Relaxed structures from a DFT study of these cases:
- Ta in place of one Rh atom 0.2 Å below the Al/Rh-terminated RhAl(110) surface
- Ta in place of one Rh atom 2.3 Å below the Al/Rh-terminated RhAl(110) surface
- Ta in place of one Rh atom 4.3 Å below the Al/Rh-terminated RhAl(110) surface

They can include metastable forms, forms that only their symmetry keeps from distorting, and reference structures, such as a clean host or a free molecule. Many lattices were held, and may come from another functional. Learned potentials proposed many of the starting structures, and made any amorphous part.

A slab (36 Al, 35 Rh and 1 Ta atoms), relaxed in rev-vdW-DF2 with the first 24 atoms held:
72
Lattice="8.9631 0 0 -2.9877 8.4505 0 0 0 24.1" pbc="T T F"
Rh 4.482 0 5.5
Al 1.992 0.704 5.5
Rh -0.498 1.408 5.5
Al 5.975 2.113 5.5
Rh 3.486 2.817 5.5
Al 0.996 3.521 5.5
Rh -1.494 4.225 5.5
Al 4.979 4.929 5.5
Rh 2.49 5.634 5.5
Al 0 6.338 5.5
Rh -2.49 7.042 5.5
Al 3.984 7.746 5.5
Al 0 0 7.613
Rh 6.473 0.704 7.613
Al 3.984 1.408 7.613
Rh 1.494 2.113 7.613
Al -0.996 2.817 7.613
Rh 5.477 3.521 7.613
Al 2.988 4.225 7.613
Rh 0.498 4.929 7.613
Al -1.992 5.634 7.613
Rh 4.482 6.338 7.613
Al 1.992 7.042 7.613
Rh -0.498 7.746 7.613
Rh 4.484 0.001 9.723
Al 1.992 0.704 9.702
Rh 8.463 1.408 9.723
Al 5.975 2.114 9.714
Rh 3.491 2.818 9.721
Al 0.999 3.517 9.705
Rh 7.465 4.224 9.72
Al 4.98 4.929 9.714
Rh 2.494 5.635 9.72
Al -0.003 6.342 9.705
Rh 6.469 7.041 9.721
Al 3.984 7.745 9.714
Al 0.002 0 11.849
Rh 6.474 0.704 11.822
Al 3.983 1.408 11.849
Rh 1.502 2.106 11.806
Rh 5.479 3.523 11.831
Rh 0.498 4.93 11.78
Rh 4.481 6.335 11.831
Rh -0.506 7.753 11.807
Al 7.964 2.822 11.852
Al 2.991 4.232 11.853
Al 6.969 5.627 11.854
Al 1.995 7.037 11.852
Rh 4.463 0.001 13.905
Rh -0.48 1.407 13.905
Rh 3.488 2.809 13.916
Al 1.003 3.51 13.883
Rh -1.437 4.246 13.937
Rh 2.436 5.613 13.934
Al -0.004 6.348 13.886
Rh -2.491 7.049 13.916
Al 1.992 0.704 14.021
Al 5.987 2.118 13.955
Al 4.981 4.929 13.979
Al 3.973 7.741 13.953
Rh 6.472 0.702 15.94
Rh 1.446 2.292 15.961
Rh 5.496 3.484 15.961
Rh 4.465 6.376 15.96
Rh -0.451 7.568 15.962
Al 0.05 0.03 16.168
Al 3.934 1.38 16.168
Al 3.157 4.22 16.238
Ta 0.495 4.923 16.202
Al 6.802 5.643 16.24
Al 7.884 2.697 16.265
Al 2.071 7.152 16.256

A slab (36 Al, 35 Rh and 1 Ta atoms), relaxed in rev-vdW-DF2 with the first 24 atoms held:
72
Lattice="8.9631 0 0 -2.9877 8.4505 0 0 0 24.1" pbc="T T F"
Rh 4.482 0 5.5
Al 1.992 0.704 5.5
Rh -0.498 1.408 5.5
Al 5.975 2.113 5.5
Rh 3.486 2.817 5.5
Al 0.996 3.521 5.5
Rh -1.494 4.225 5.5
Al 4.979 4.929 5.5
Rh 2.49 5.634 5.5
Al 0 6.338 5.5
Rh -2.49 7.042 5.5
Al 3.984 7.746 5.5
Al 0 0 7.613
Rh 6.473 0.704 7.613
Al 3.984 1.408 7.613
Rh 1.494 2.113 7.613
Al -0.996 2.817 7.613
Rh 5.477 3.521 7.613
Al 2.988 4.225 7.613
Rh 0.498 4.929 7.613
Al -1.992 5.634 7.613
Rh 4.482 6.338 7.613
Al 1.992 7.042 7.613
Rh -0.498 7.746 7.613
Al 1.995 0.704 9.697
Rh -0.498 1.408 9.718
Al 5.973 2.113 9.697
Rh 3.489 2.818 9.726
Al 0.998 3.527 9.715
Rh -1.489 4.228 9.725
Al 4.976 4.933 9.717
Rh 2.49 5.634 9.725
Al 0.003 6.335 9.717
Rh 6.468 7.039 9.725
Al 3.982 7.74 9.715
Rh 1.491 8.449 9.726
Rh 6.464 0.717 11.803
Rh 1.503 2.1 11.803
Al -0.991 2.821 11.822
Rh 5.493 3.51 11.81
Al -1.992 5.634 11.835
Rh -0.513 7.757 11.81
Al 5.971 8.447 11.822
Al 3.984 1.408 11.863
Al 2.988 4.233 11.855
Rh 0.526 4.941 11.855
Rh 4.453 6.327 11.855
Al 1.991 7.035 11.854
Rh -0.497 1.409 13.883
Rh 3.486 2.862 13.909
Al 0.964 3.403 13.926
Rh -1.454 4.212 13.915
Al 5.108 4.867 13.934
Al -0.129 6.4 13.934
Rh 6.434 7.055 13.915
Al 4.017 7.866 13.926
Rh 1.494 8.405 13.909
Al 2.011 0.715 13.983
Al 5.957 2.102 13.983
Ta 2.49 5.635 14.34
Rh 0.643 4.98 15.912
Rh 4.338 6.288 15.912
Rh 6.478 0.691 15.987
Rh 1.49 2.126 15.987
Rh 5.512 3.526 15.996
Rh -0.531 7.741 15.995
Al -1.991 5.634 16.113
Al 0.002 0.037 16.167
Al 3.984 1.408 16.179
Al 7.966 2.78 16.167
Al 3.079 4.015 16.57
Al 1.902 7.252 16.573

A slab (36 Al, 35 Rh and 1 Ta atoms), relaxed in rev-vdW-DF2 with the first 24 atoms held:
72
Lattice="8.9631 0 0 -2.9877 8.4505 0 0 0 24.1" pbc="T T F"
Rh 4.482 0 5.5
Al 1.992 0.704 5.5
Rh -0.498 1.408 5.5
Al 5.975 2.113 5.5
Rh 3.486 2.817 5.5
Al 0.996 3.521 5.5
Rh -1.494 4.225 5.5
Al 4.979 4.929 5.5
Rh 2.49 5.634 5.5
Al 0 6.338 5.5
Rh -2.49 7.042 5.5
Al 3.984 7.746 5.5
Al 0 0 7.613
Rh 6.473 0.704 7.613
Al 3.984 1.408 7.613
Rh 1.494 2.113 7.613
Al -0.996 2.817 7.613
Rh 5.477 3.521 7.613
Al 2.988 4.225 7.613
Rh 0.498 4.929 7.613
Al -1.992 5.634 7.613
Rh 4.482 6.338 7.613
Al 1.992 7.042 7.613
Rh -0.498 7.746 7.613
Rh 4.484 0.014 9.722
Al 1.992 0.704 9.747
Rh 8.463 1.394 9.722
Al 5.98 2.118 9.714
Rh 3.5 2.807 9.723
Al 1.009 3.488 9.67
Rh -1.485 4.229 9.738
Al 4.98 4.93 9.713
Rh 2.481 5.631 9.738
Al -0.013 6.371 9.67
Rh 6.46 7.052 9.723
Al 3.979 7.741 9.714
Rh 6.473 0.705 11.843
Rh 1.486 2.138 11.844
Al 7.926 2.734 11.849
Rh 5.485 3.508 11.846
Al 3.087 4.192 11.85
Al 6.872 5.667 11.85
Rh 4.474 6.352 11.846
Al 2.033 7.125 11.849
Rh -0.49 7.721 11.845
Al 0.021 0.008 11.869
Al 3.963 1.401 11.869
Ta 0.498 4.93 11.92
Rh 4.48 0.01 13.947
Rh 8.467 1.4 13.947
Rh 3.494 2.809 13.948
Rh -1.477 4.231 13.884
Rh 2.473 5.629 13.884
Rh 6.466 7.051 13.947
Al 1.992 0.705 14.011
Al 5.978 2.116 14.017
Al 4.98 4.93 14.014
Al 3.982 7.744 14.016
Al 1.016 3.464 14.137
Al -0.02 6.396 14.137
Rh 6.474 0.705 16.006
Rh 5.478 3.526 16.006
Rh 4.481 6.335 16.006
Rh 1.506 2.084 16.065
Rh 0.498 4.93 16.064
Rh -0.51 7.776 16.065
Al 8.949 0.001 16.211
Al 3.998 1.409 16.211
Al 7.959 2.831 16.208
Al 2.977 4.245 16.197
Al -1.98 5.616 16.196
Al 2 7.03 16.208
